Relaxed structures from a DFT study of O on As's site at the As core of the 90° Shockley partial in GaAs (F-43m)

They can include metastable forms and reference structures, such as a clean host or a free molecule. Learned potentials proposed many of the starting structures, and made any amorphous part.

The defect in the dipole's cell (As287Ga288O, charge -1), relaxed in r2SCAN:
576
Lattice="19.6274 -19.6999 0.0151 21.968 19.6999 -0.0305 0 0 16.0337" pbc="T T T"
As 20.429 -16.826 0.033
Ga 22.72 -15.998 0.024
As 15.679 -13.531 0.028
As 22.622 -13.539 0.014
Ga 17.999 -12.708 0.023
As 10.982 -10.257 0.028
As 17.968 -10.247 0.014
Ga 13.313 -9.416 0.006
Ga 20.287 -9.431 0.007
As 20.323 -6.972 0.003
Ga 8.594 -6.119 0.026
Ga 15.703 -6.135 0.002
As 8.5 -3.662 0.027
Ga 3.802 -2.87 0.03
As 18.549 -0.418 -0.006
Ga 1.093 0.413 0.049
As 35.453 2.844 0.035
Ga 37.761 3.71 0.015
Ga 16.645 3.761 -0.007
As 30.617 6.081 0.024
As 16.709 6.198 -0.001
As 23.59 6.159 -0.009
Ga 19.004 7 -0.008
Ga 25.924 6.964 -0.002
Ga 32.947 6.95 0.011
As 19.018 9.448 0.002
As 25.951 9.427 0
Ga 14.413 10.244 0.018
Ga 28.279 10.245 0.016
Ga 21.317 10.269 -0.004
As 21.271 12.724 0.002
As 28.247 12.714 0.004
Ga 16.652 13.523 0.021
Ga 23.576 13.541 -0.001
As 23.463 15.997 -0.001
Ga 18.804 16.822 0.023
As 36.168 -3.729 0.063
Ga 31.757 -2.728 0.069
O 31.846 -0.77 0.051
As 3.437 -0.418 0.095
As 38.095 -0.425 0.051
Ga 7.906 0.397 0.066
Ga 35.732 0.383 0.114
Ga 30.613 3.591 0.06
As 14.373 12.691 0.06
Ga 13.894 0.623 0.267
Ga 11.648 0.611 1.3
Ga 31.69 0.108 1.832
Ga 12.177 -6.05 1.949
As 12.241 -3.566 1.855
As 29.104 -0.523 1.881
Ga 24.375 0.415 1.915
As 10.973 2.934 1.894
Ga 8.705 7.019 1.94
As 16.98 -16.812 2.045
Ga 19.282 -15.984 2.038
As 19.171 -13.53 2.025
As 26.047 -13.503 1.989
Ga 14.482 -12.733 2.033
Ga 21.476 -12.712 2.016
As 14.471 -10.252 2.018
As 21.44 -10.256 2.008
As 28.306 -10.247 1.977
Ga 30.614 -9.483 1.986
Ga 9.819 -9.396 2.038
Ga 16.804 -9.424 2.021
Ga 23.742 -9.429 2.002
As 30.591 -7.053 1.982
As 16.843 -6.956 2.021
As 23.774 -6.977 1.994
As 9.828 -6.901 2.025
Ga 26.081 -6.169 1.984
Ga 19.18 -6.144 2.009
Ga 32.829 -6.139 2.048
As 5.02 -3.675 2.041
As 19.314 -3.684 2.01
As 26.188 -3.716 1.973
Ga 21.654 -2.852 1.989
Ga 28.496 -2.918 1.967
Ga 14.687 -2.804 1.977
As 22.005 -0.407 1.972
Ga 17.51 0.417 2.023
Ga 39.254 0.43 2.017
As 31.827 2.643 2.009
As 4.237 2.872 2.013
As 17.722 2.877 1.996
As 24.66 2.866 1.972
Ga 27.042 3.646 1.974
Ga 34.191 3.596 2.021
Ga 20.027 3.704 1.993
Ga 6.492 3.755 1.966
Ga 13.214 3.826 1.964
As 27.104 6.12 1.991
As 34.119 6.09 2.011
As 13.27 6.246 1.993
As 20.13 6.16 1.995
Ga 29.459 6.91 2.04
Ga 15.57 7.005 2
Ga 22.441 6.987 1.995
As 15.57 9.445 2.011
As 22.471 9.446 2.001
As 29.471 9.407 2.018
Ga 17.862 10.26 2.004
Ga 24.789 10.266 2.003
As 17.816 12.707 2.011
As 24.757 12.728 2.005
Ga 20.103 13.535 2.007
Ga 27.077 13.562 2.01
As 19.988 15.986 2.008
Ga 22.27 16.818 2.001
As 21.944 19.274 2.01
As 32.749 -3.666 2.122
Ga 7.34 -2.794 2.075
Ga 35.016 -2.849 2.059
As 34.444 -0.453 2.061
As 15.219 -0.395 2.056
Ga 4.64 0.421 2.082
As 7.026 -0.34 2.212
As 11.757 -0.358 3.633
Ga 27.834 0.349 3.809
Ga 11.191 -2.747 3.916
As 25.471 -0.428 3.914
Ga 35.753 0.417 3.938
Ga 9.859 3.804 3.923
As 9.847 6.237 3.936
As 20.436 -16.823 4.041
Ga 22.728 -15.996 4.036
As 15.688 -13.529 4.034
As 22.618 -13.544 4.021
Ga 18.006 -12.708 4.028
Ga 24.909 -12.72 4.008
As 10.983 -10.269 4.035
As 24.866 -10.273 4.003
As 17.977 -10.249 4.019
Ga 27.16 -9.472 3.989
Ga 13.304 -9.388 4.014
Ga 20.295 -9.432 4.012
As 20.334 -6.974 4.006
As 27.16 -7.04 3.991
As 13.323 -6.897 3.989
Ga 29.466 -6.314 3.996
Ga 15.68 -6.104 4.022
Ga 22.649 -6.145 3.996
Ga 8.671 -6.004 4.035
As 29.474 -3.907 3.971
As 22.78 -3.69 3.986
As 36.199 -3.728 4.02
As 15.781 -3.637 4.028
As 8.697 -3.494 4.041
Ga 3.776 -2.881 4.035
Ga 25.101 -2.868 3.968
Ga 18.166 -2.841 4.01
As 3.435 -0.425 4.035
As 38.118 -0.412 3.996
Ga 1.115 0.419 4.023
Ga 14.059 0.4 4.043
Ga 20.892 0.423 4.004
As 28.204 2.788 3.981
As 14.289 2.875 3.951
As 21.167 2.876 3.99
As 35.438 2.869 4.029
As 7.574 2.999 3.995
Ga 16.582 3.694 3.992
Ga 23.504 3.699 3.976
Ga 37.756 3.714 4.012
As 30.638 5.993 4.033
As 16.679 6.152 3.999
As 23.603 6.162 3.991
Ga 32.946 6.933 4.017
Ga 12.136 7.03 3.992
Ga 18.98 6.972 3.997
Ga 25.939 6.975 3.989
As 19.005 9.425 4.002
As 25.974 9.448 4
As 12.124 9.459 3.993
Ga 14.416 10.262 4.001
Ga 21.305 10.255 4.004
Ga 28.308 10.286 4.01
As 14.378 12.707 4.009
As 21.263 12.71 4.008
As 28.307 12.774 4.007
Ga 16.662 13.525 4.009
Ga 23.566 13.531 4.007
As 23.446 15.986 4.006
Ga 18.828 16.833 4.004
As 18.538 -0.398 4.066
Ga 30.65 3.447 4.059
Ga 31.661 -2.959 4.237
Ga 8.064 0.607 4.298
As 31.213 -0.573 4.692
Ga 10.306 0.597 5.329
As 28.933 -0.626 5.748
Ga 24.372 0.426 5.932
As 10.942 2.923 5.904
Ga 19.271 -15.994 6.046
As 19.164 -13.536 6.036
As 26.043 -13.505 6.026
Ga 14.51 -12.699 6.034
Ga 21.471 -12.72 6.028
As 21.433 -10.263 6.019
As 28.307 -10.259 5.992
As 14.486 -10.23 6.016
Ga 30.607 -9.475 6.017
Ga 9.819 -9.4 6.035
Ga 16.817 -9.418 6.021
Ga 23.734 -9.439 6.005
As 16.856 -6.958 6.011
As 23.759 -6.989 6.003
As 30.605 -7.048 6.018
As 9.826 -6.906 6.036
Ga 26.064 -6.195 5.995
Ga 12.173 -6.05 6.013
Ga 19.191 -6.144 6.008
As 4.993 -3.707 6.03
As 19.326 -3.688 5.998
As 26.143 -3.749 5.987
As 12.227 -3.562 6.009
Ga 28.446 -3.016 5.954
Ga 21.666 -2.856 5.988
Ga 35.087 -2.922 6.036
Ga 7.299 -2.814 6.025
As 34.837 -0.461 5.997
As 22.032 -0.413 5.984
Ga 39.269 0.426 5.993
As 4.23 2.874 6.029
As 17.7 2.876 6.002
As 24.652 2.875 5.978
Ga 13.233 3.719 5.963
Ga 20.021 3.694 5.99
Ga 27.019 3.671 5.96
Ga 6.496 3.753 6.026
As 27.097 6.137 5.992
As 13.256 6.17 5.979
As 20.124 6.154 6
As 34.161 6.15 6.026
Ga 29.453 6.916 6.008
Ga 8.708 7.003 5.958
Ga 15.547 6.987 5.996
Ga 22.439 6.975 5.995
As 15.557 9.435 6.003
As 22.467 9.435 6.005
As 29.469 9.41 6.009
Ga 17.857 10.241 6.003
Ga 24.785 10.25 6.004
As 17.818 12.688 6.001
As 24.746 12.711 6.008
Ga 20.102 13.534 6.01
Ga 27.065 13.537 6.006
As 19.99 15.99 6.008
Ga 22.275 16.824 6.012
As 21.985 19.286 6.009
As 16.963 -16.818 6.052
Ga 32.898 -6.269 6.07
As 32.874 -3.846 6.132
Ga 14.641 -2.775 6.054
As 6.742 -0.403 6.105
Ga 4.459 0.409 6.075
Ga 17.335 0.428 6.061
As 31.941 2.777 6.143
Ga 34.249 3.685 6.053
As 14.939 -0.325 6.193
Ga 32.574 0.378 6.447
As 10.194 -0.387 7.642
Ga 27.913 0.403 7.84
Ga 10.81 -2.775 7.918
As 25.518 -0.421 7.908
Ga 9.873 3.768 7.925
Ga 22.719 -15.999 8.044
As 15.681 -13.529 8.045
As 22.622 -13.54 8.032
Ga 18.001 -12.708 8.041
Ga 24.904 -12.681 8.018
As 10.982 -10.254 8.047
As 17.969 -10.246 8.031
As 24.876 -10.237 8.012
Ga 13.314 -9.413 8.024
Ga 20.288 -9.431 8.023
Ga 27.18 -9.438 7.995
As 20.323 -6.971 8.018
As 27.199 -6.991 8
As 13.354 -6.939 7.996
Ga 29.505 -6.204 8.015
Ga 8.592 -6.121 8.042
Ga 15.703 -6.134 8.018
Ga 22.641 -6.148 8.007
As 29.565 -3.751 8.001
As 36.222 -3.789 8.025
As 8.498 -3.663 8.044
As 15.835 -3.677 8.008
As 22.768 -3.688 7.999
Ga 3.8 -2.873 8.049
Ga 18.196 -2.859 8.005
Ga 25.09 -2.861 7.981
As 18.554 -0.415 8.001
As 38.228 -0.434 8.026
Ga 20.883 0.425 7.969
Ga 35.929 0.386 7.973
As 28.203 2.844 7.959
As 7.629 2.876 8.005
As 21.156 2.876 7.995
As 14.363 3.006 8.001
Ga 23.494 3.7 7.983
Ga 37.756 3.712 8.037
Ga 16.643 3.768 8.005
As 30.613 6.092 8.036
As 9.84 6.202 7.956
As 16.704 6.208 8.007
As 23.593 6.157 8.001
Ga 12.137 6.981 7.983
Ga 19.002 7.002 8.005
Ga 25.928 6.961 8.001
Ga 32.946 6.955 8.025
As 12.131 9.41 7.989
As 19.013 9.449 8.013
As 25.951 9.424 8.012
Ga 14.427 10.21 8.027
Ga 28.283 10.232 8.02
Ga 21.315 10.267 8.011
As 21.268 12.721 8.017
As 28.248 12.705 8.016
Ga 16.68 13.472 8.014
Ga 23.574 13.539 8.016
As 23.461 15.995 8.018
Ga 18.842 16.801 8.025
As 20.428 -16.827 8.054
As 3.441 -0.421 8.121
Ga 1.101 0.413 8.082
Ga 7.901 0.394 8.086
As 35.45 2.826 8.052
Ga 30.606 3.608 8.069
As 14.399 12.643 8.062
Ga 31.876 -3.022 8.191
Ga 13.895 0.622 8.283
As 32.443 -0.646 8.732
Ga 11.649 0.609 9.317
As 34.7 -0.618 9.842
As 12.242 -3.566 9.872
As 28.772 -0.48 9.916
Ga 24.333 0.425 9.917
As 10.973 2.931 9.91
As 19.166 -13.535 10.044
As 26.043 -13.511 10.006
Ga 14.469 -12.746 10.048
Ga 21.472 -12.717 10.034
As 14.464 -10.262 10.036
As 21.435 -10.261 10.025
As 28.301 -10.264 9.995
Ga 30.611 -9.516 10.003
Ga 16.798 -9.431 10.037
Ga 23.737 -9.435 10.019
As 30.599 -7.093 10.003
As 16.838 -6.962 10.037
As 23.763 -6.982 10.011
As 9.828 -6.901 10.042
Ga 26.068 -6.177 9.999
Ga 19.174 -6.148 10.023
Ga 12.177 -6.049 9.966
As 19.304 -3.687 10.023
As 26.161 -3.721 9.988
Ga 35.099 -3.035 10.046
Ga 21.641 -2.854 9.998
Ga 28.467 -2.94 9.995
Ga 14.689 -2.803 9.993
As 21.978 -0.407 9.982
Ga 17.518 0.42 10.035
As 4.235 2.867 10.032
As 17.723 2.882 10.009
As 24.647 2.87 9.984
Ga 34.156 3.565 10.046
Ga 6.49 3.748 9.984
Ga 20.03 3.704 10.007
Ga 27.023 3.66 9.988
Ga 13.215 3.823 9.98
As 27.096 6.129 10.007
As 34.101 6.069 10.027
As 13.271 6.241 10.009
As 20.129 6.162 10.011
Ga 8.701 7.005 9.957
Ga 15.572 6.998 10.02
Ga 22.443 6.984 10.009
As 15.572 9.434 10.037
As 22.469 9.443 10.018
As 29.468 9.412 10.035
Ga 17.865 10.249 10.025
Ga 24.788 10.261 10.018
As 17.82 12.694 10.034
As 24.754 12.725 10.023
Ga 20.105 13.526 10.028
Ga 27.076 13.556 10.025
As 19.992 15.979 10.032
Ga 22.272 16.814 10.025
As 21.938 19.27 10.045
As 16.974 -16.819 10.066
Ga 19.28 -15.989 10.059
Ga 9.818 -9.395 10.055
Ga 32.885 -6.317 10.11
As 5.016 -3.679 10.06
Ga 7.337 -2.797 10.093
As 15.225 -0.393 10.071
Ga 4.634 0.417 10.109
Ga 39.246 0.426 10.056
As 31.708 2.766 10.136
Ga 29.449 6.918 10.055
As 32.852 -3.896 10.208
As 7.021 -0.342 10.233
Ga 31.015 0.395 10.395
As 11.763 -0.358 11.65
Ga 11.194 -2.747 11.933
Ga 27.636 0.397 11.877
Ga 9.859 3.799 11.941
As 22.614 -13.549 12.038
Ga 17.992 -12.723 12.045
Ga 24.905 -12.728 12.025
As 17.965 -10.262 12.036
As 24.858 -10.282 12.02
Ga 27.153 -9.487 12.003
Ga 13.301 -9.391 12.032
Ga 20.284 -9.442 12.029
As 27.144 -7.056 12.003
As 20.32 -6.984 12.022
As 13.322 -6.9 12.006
Ga 29.452 -6.35 12.001
Ga 22.633 -6.155 12.012
Ga 15.679 -6.106 12.039
As 29.44 -3.943 11.98
As 22.749 -3.699 12
As 15.78 -3.638 12.045
Ga 25.061 -2.878 11.983
Ga 18.165 -2.842 12.027
As 25.341 -0.427 11.961
As 38.026 -0.431 12.002
Ga 20.891 0.423 12.03
Ga 35.625 0.398 12.018
As 28.149 2.814 12.021
As 35.399 2.846 12.049
As 14.291 2.875 11.969
As 21.164 2.876 12.009
As 7.575 2.995 12.012
Ga 16.586 3.693 12.011
Ga 23.5 3.697 11.999
Ga 37.739 3.69 12.029
As 9.846 6.231 11.954
As 16.681 6.15 12.022
As 23.602 6.16 12.01
Ga 32.939 6.929 12.04
Ga 12.136 7.017 12.011
Ga 18.981 6.972 12.019
Ga 25.936 6.974 12.014
As 12.125 9.443 12.014
As 19.002 9.427 12.03
As 25.972 9.447 12.019
Ga 21.304 10.253 12.025
Ga 28.304 10.289 12.029
As 21.259 12.71 12.034
As 28.306 12.776 12.024
Ga 16.673 13.491 12.048
Ga 23.563 13.529 12.028
As 23.44 15.985 12.033
Ga 18.831 16.82 12.031
As 20.435 -16.829 12.061
Ga 22.727 -16.001 12.054
As 15.668 -13.55 12.05
As 10.98 -10.272 12.053
Ga 8.672 -6.004 12.052
As 36.217 -3.763 12.077
As 8.698 -3.494 12.058
Ga 3.772 -2.884 12.056
As 3.42 -0.428 12.063
As 18.537 -0.398 12.084
Ga 1.093 0.412 12.062
Ga 14.065 0.4 12.059
As 30.604 6.057 12.093
Ga 14.428 10.215 12.052
As 14.401 12.646 12.098
Ga 31.652 -3.069 12.181
Ga 30.579 3.554 12.16
Ga 8.068 0.604 12.316
As 31.104 -0.68 12.655
Ga 10.31 0.597 13.345
As 28.837 -0.646 13.719
As 10.944 2.922 13.922
As 26.043 -13.506 14.043
Ga 21.464 -12.727 14.044
As 21.425 -10.27 14.036
As 28.305 -10.26 14.008
As 14.476 -10.249 14.033
Ga 30.607 -9.481 14.031
Ga 16.808 -9.429 14.038
Ga 23.726 -9.447 14.022
As 30.593 -7.054 14.029
As 16.85 -6.966 14.028
As 23.744 -6.999 14.018
Ga 19.184 -6.15 14.027
Ga 26.047 -6.208 14.007
Ga 12.174 -6.05 14.03
As 26.098 -3.765 13.993
As 4.995 -3.706 14.048
As 19.318 -3.693 14.019
As 12.229 -3.562 14.026
Ga 28.392 -3.044 13.954
Ga 21.657 -2.862 14.015
Ga 7.301 -2.814 14.042
As 22.012 -0.416 14.026
Ga 24.342 0.429 14.01
Ga 39.165 0.41 14.039
As 4.233 2.873 14.045
As 17.702 2.873 14.022
As 24.634 2.876 14.014
Ga 13.234 3.717 13.983
Ga 20.022 3.691 14.013
Ga 26.997 3.674 14.015
Ga 6.497 3.753 14.042
As 27.088 6.141 14.027
As 34.136 6.111 14.043
As 13.257 6.168 14.001
As 20.126 6.152 14.02
Ga 8.707 7.002 13.975
Ga 15.552 6.975 14.029
Ga 22.44 6.974 14.016
As 22.468 9.433 14.025
As 29.461 9.434 14.041
Ga 17.857 10.247 14.036
Ga 24.786 10.25 14.024
As 24.748 12.71 14.027
Ga 20.097 13.54 14.038
Ga 27.065 13.538 14.024
As 19.976 15.998 14.048
Ga 22.263 16.827 14.039
As 21.918 19.284 14.035
As 16.954 -16.826 14.066
Ga 19.267 -16.002 14.06
As 19.156 -13.545 14.052
Ga 14.491 -12.724 14.053
Ga 9.819 -9.398 14.054
As 9.827 -6.904 14.053
Ga 32.868 -6.235 14.106
Ga 35.065 -2.93 14.069
Ga 14.643 -2.775 14.072
As 34.713 -0.486 14.101
As 6.745 -0.404 14.122
Ga 4.463 0.409 14.091
Ga 17.337 0.426 14.082
Ga 34.195 3.631 14.087
Ga 29.433 6.952 14.062
As 15.564 9.421 14.054
As 17.812 12.697 14.055
As 32.828 -3.787 14.162
As 14.941 -0.325 14.212
As 31.889 2.676 14.186
Ga 32.385 0.191 14.502
As 10.197 -0.387 15.657
Ga 10.812 -2.774 15.935
As 25.566 -0.43 15.945
Ga 28.003 0.354 15.928
Ga 9.874 3.773 15.942
Ga 24.904 -12.679 16.034
As 24.876 -10.235 16.027
Ga 27.18 -9.432 16.01
As 27.195 -6.986 16.01
As 13.354 -6.941 16.012
Ga 29.498 -6.19 16.018
Ga 22.642 -6.149 16.027
As 15.835 -3.679 16.027
As 22.77 -3.69 16.022
As 29.537 -3.739 15.981
Ga 18.196 -2.862 16.028
Ga 25.094 -2.863 16.01
Ga 20.876 0.423 16.01
As 28.214 2.817 15.986
As 7.631 2.879 16.022
As 21.153 2.874 16.02
As 14.364 3.006 16.02
Ga 23.488 3.702 16.018
As 9.841 6.208 15.974
Ga 12.138 6.988 16.002
As 12.128 9.421 16.009
